Relaxed structures: Fm-3m BaO(100) on Im-3 IrP3(100)

4 cells of BaO(100) on 1 of IrP3(100), with [01-1] along [001]; the film is strained by +2.8% and +2.8% in the plane and −1.5% along its normal. The learned potential PET-MAD placed the film on the substrate, for up to three pairs of terminations. DFT then relaxed up to 6 Å on each side of the interface, with the rest of the substrate held and the rest of the film rigid, and the same atoms of each slab alone.

The interface (28 Ba, 24 Ir, 28 O and 72 P atoms), relaxed in r2SCAN+rVV10:
152
Lattice="8.0195 0 0 0 8.0195 0 0 0 56" pbc="T T F"
P 8.017 5.144 7.246
P 8.014 2.872 7.251
P 2.932 0 7.913
P 5.08 0.001 7.913
P 4.004 2.99 8.162
P 4.005 5.03 8.165
Ir 1.95 2.015 8.684
Ir 6.06 2.014 8.686
Ir 1.949 6.005 8.684
Ir 6.061 6.006 8.687
P 8.017 1.093 9.52
P 8.016 6.927 9.517
P 1.126 4.01 9.555
P 6.882 4.009 9.555
P 2.884 1.181 10.626
P 5.126 1.181 10.628
P 2.885 6.838 10.627
P 5.126 6.838 10.63
P 0.001 1.115 11.845
P 1.169 4.01 11.779
P 6.849 4.011 11.778
P 0 6.907 11.845
Ir 2.005 2.005 12.649
Ir 6.015 2.005 12.649
Ir 2.005 6.015 12.649
Ir 6.015 6.015 12.649
P 2.841 0 13.538
P 5.178 0 13.538
P 4.01 2.895 13.485
P 4.01 5.125 13.485
P 1.115 2.841 14.653
P 6.904 2.841 14.653
P 1.115 5.178 14.653
P 6.904 5.178 14.653
P 2.841 0 15.769
P 5.178 0 15.769
P 4.01 2.895 15.822
P 4.01 5.125 15.822
Ir 2.005 2.005 16.658
Ir 6.015 2.005 16.658
Ir 2.005 6.015 16.658
Ir 6.015 6.015 16.658
P 0 1.115 17.495
P 1.169 4.01 17.548
P 6.851 4.01 17.548
P 0 6.904 17.495
P 2.895 1.169 18.663
P 5.125 1.169 18.663
P 2.895 6.851 18.663
P 5.125 6.851 18.663
P 0 1.115 19.832
P 1.169 4.01 19.778
P 6.851 4.01 19.778
P 0 6.904 19.832
Ir 2.005 2.005 20.668
Ir 6.015 2.005 20.668
Ir 2.005 6.015 20.668
Ir 6.015 6.015 20.668
P 4.01 2.895 21.505
P 4.01 5.125 21.505
P 2.841 0 21.558
P 5.178 0 21.558
P 1.115 2.841 22.673
P 6.904 2.841 22.673
P 1.115 5.178 22.673
P 6.904 5.178 22.673
P 2.841 0 23.788
P 5.178 0 23.788
P 4.01 2.895 23.841
P 4.01 5.125 23.841
Ir 2.005 2.005 24.678
Ir 6.015 2.005 24.678
Ir 2.005 6.015 24.678
Ir 6.015 6.015 24.678
P 0 1.108 25.478
P 0 6.901 25.488
P 1.169 4.009 25.554
P 6.853 4.01 25.551
P 2.893 1.16 26.696
P 5.128 1.161 26.695
P 2.89 6.835 26.712
P 5.129 6.837 26.71
P 0.004 1.094 27.787
P 1.147 4.006 27.79
P 6.878 4.003 27.784
P 0.001 6.912 27.815
Ir 1.939 2.008 28.662
Ir 6.09 2.007 28.655
Ir 1.94 6.002 28.706
Ir 6.084 5.996 28.701
P 4.015 2.982 29.257
P 4.01 5.021 29.273
P 2.956 0.005 29.44
P 5.089 0.009 29.45
P 0.004 2.785 30.11
P 7.984 5.114 30.209
O 7.922 5.326 31.786
Ba 2.228 3.135 32.416
Ba 5.904 2.576 32.459
Ba 5.661 6.879 32.494
Ba 1.829 7.253 32.487
O 7.481 0.65 32.811
O 3.835 1.112 32.792
O 3.518 5.249 32.79
O 1.78 3.028 35.153
O 5.947 3.042 35.152
O 1.794 7.035 35.245
Ba 3.873 0.878 35.299
Ba 7.899 0.986 35.253
Ba 3.865 4.927 35.263
Ba 7.877 4.993 35.286
O 5.816 6.85 35.252
O 3.845 0.959 37.963
O 7.854 0.959 37.963
Ba 1.84 2.964 37.963
Ba 5.849 2.964 37.963
O 3.845 4.969 37.963
O 7.854 4.969 37.963
Ba 1.84 6.974 37.963
Ba 5.849 6.974 37.963
Ba 3.845 0.959 40.68
Ba 7.854 0.959 40.68
O 1.84 2.964 40.68
O 5.849 2.964 40.68
Ba 3.845 4.969 40.68
Ba 7.854 4.969 40.68
O 1.84 6.974 40.68
O 5.849 6.974 40.68
O 3.845 0.959 43.397
O 7.854 0.959 43.397
Ba 1.84 2.964 43.397
Ba 5.849 2.964 43.397
O 3.845 4.969 43.397
O 7.854 4.969 43.397
Ba 1.84 6.974 43.397
Ba 5.849 6.974 43.397
Ba 3.848 0.964 46.13
Ba 7.858 0.964 46.13
Ba 3.848 4.973 46.13
Ba 7.858 4.973 46.13
O 1.824 2.966 46.186
O 5.834 2.966 46.186
O 1.824 6.976 46.186
O 5.834 6.976 46.186
O 3.834 0.947 48.683
O 7.844 0.947 48.683
O 3.834 4.957 48.683
O 7.844 4.957 48.683
Ba 1.837 2.963 48.798
Ba 5.846 2.963 48.798
Ba 1.837 6.973 48.798
Ba 5.846 6.973 48.798

The strained slab of Fm-3m BaO(100) alone (28 Ba and 28 O atoms), relaxed in r2SCAN+rVV10:
56
Lattice="8.0195 0 0 0 8.0195 0 0 0 30.24" pbc="T T F"
Ba 1.89 2.865 7.018
Ba 5.899 2.873 7.018
Ba 1.888 6.875 7.019
Ba 5.898 6.883 7.019
O 3.679 0.862 7.135
O 7.689 0.868 7.136
O 3.677 4.872 7.136
O 7.686 4.878 7.136
O 1.85 2.868 9.617
O 5.86 2.869 9.617
O 1.85 6.877 9.617
O 5.859 6.879 9.617
Ba 3.884 0.865 9.681
Ba 7.892 0.866 9.682
Ba 3.882 4.876 9.682
Ba 7.893 4.874 9.682
O 3.861 0.864 12.409
O 7.87 0.864 12.409
Ba 1.856 2.869 12.409
Ba 5.865 2.869 12.409
O 3.861 4.874 12.409
O 7.87 4.874 12.409
Ba 1.856 6.879 12.409
Ba 5.865 6.879 12.409
Ba 3.861 0.864 15.126
Ba 7.87 0.864 15.126
O 1.856 2.869 15.126
O 5.865 2.869 15.126
Ba 3.861 4.874 15.126
Ba 7.87 4.874 15.126
O 1.856 6.879 15.126
O 5.865 6.879 15.126
O 3.861 0.864 17.842
O 7.87 0.864 17.842
Ba 1.856 2.869 17.842
Ba 5.865 2.869 17.842
O 3.861 4.874 17.842
O 7.87 4.874 17.842
Ba 1.856 6.879 17.842
Ba 5.865 6.879 17.842
Ba 3.865 0.869 20.576
Ba 7.874 0.869 20.576
O 1.84 2.871 20.631
O 5.85 2.871 20.631
Ba 3.865 4.879 20.576
Ba 7.874 4.879 20.576
O 1.84 6.881 20.631
O 5.85 6.881 20.631
O 3.851 0.852 23.129
O 7.86 0.852 23.129
O 3.851 4.862 23.129
O 7.86 4.862 23.129
Ba 1.853 2.868 23.244
Ba 5.862 2.868 23.244
Ba 1.853 6.878 23.244
Ba 5.862 6.878 23.244
